CoTeBr (Pmmn)

The starting structure is a guess, made by putting other elements into a structure that a learned potential had relaxed, and scaling its cell.

We optimised the atoms and lattice with plane-wave r2SCAN+rVV10 in our DFT code, keeping the symmetry. We then ran the hybrid HSE06 (our DFT code) and PBEsol+SOC (VASP) on the result. For comparison we relaxed it with rVV10 (our DFT code).

Computing times, on virtual CPUs of a shared AMD EPYC server
Method | k-points | One run
r2SCAN+rVV10 (our DFT code) | 10×7×5 | 67 s on 2 CPUs
r2SCAN+rVV10 (VASP) | 10×7×5 | not given
rVV10 (our DFT code) | 10×7×5 | 80 s on 1 CPU
PBEsol+SOC (VASP) | 10×7×5 | not given
MVS (VASP) | 10×7×5 | not given
r2SCAN (our DFT code) | 10×7×5 | 2 min on 2 CPUs
HSE06 (our DFT code) | 10×7×5 | 74 s on 12 CPUs
PBEsol+DMFT (w2dynamics) | 10×8×6 | not given
One run is the wall time to compute the 6-atom cell from scratch, at fixed geometry with those k-points, plus any analysis of its bands, orbitals and charges, which differs between methods. DMFT's k-points and times are for primitive cells, which can have fewer atoms, and one run covers its bands and all the iterations of its loop.

r2SCAN+rVV10 tends to overstate a metal's moments. The formation energy's elemental references include the Br2 molecule. HSE06 tends to make a metal's bands too wide and its moments too large, so a GGA is often nearer to measurement. The density of states is a broadened average over interpolated bands, and can be 20% or more from the value at the Fermi level itself. The spins were started parallel, and another order may lie lower.

{"space_group": "Pmmn (No. 59, origin choice 1)", "abc_angstrom": [3.613, 5.123, 7.486], "angles": [90, 90, 90], "sites": [["Co", "2a", 0, 0, 0.1504], ["Br", "2b", 0.5, 0, 0.3669], ["Te", "2b", 0, 0.5, 0.0809]]}

Property | Method and value
Formation energy (eV/atom) | r2SCAN+rVV10 gives −0.390, rVV10 gives −0.347
Spin moment per atom (μB) | r2SCAN+rVV10 gives 0.04, HSE06 gives 0.12, rVV10 gives 0.03, PBEsol+SOC gives 0.00
Volume per atom (Å³) | r2SCAN+rVV10 gives 23.10, rVV10 gives 23.87
Bulk modulus (GPa) | rVV10 gives 36
Density of states at E_F (states/eV per atom) | r2SCAN+rVV10 gives 0.30, HSE06 gives 0.26, rVV10 gives 0.45, PBEsol+SOC gives 0.55
Shear modulus (GPa) | rVV10 gives 22
Highest phonon at Γ (cm⁻¹) | rVV10 gives 253

It has no band gap in r2SCAN+rVV10. It has none in HSE06 either. With 13×9×7 k-points in place of 10×7×5, r2SCAN+rVV10 gives a density of states at E_F of 0.33 states/eV per atom. Dynamical mean-field theory (PBEsol+DMFT in w2dynamics; U = 8.1 eV and J = 0.88 eV on Co d; a static U of 3 eV on Br p and 2 eV on Te p) describes the paramagnet at 600 K. Such results depend on U and J, and some true Mott insulators stay metals. The paramagnet is a Fermi liquid. It has a mass enhancement of 1.7 and no large unscreened d moment.

At 0 K, rVV10 finds no imaginary vibration at the zone centre.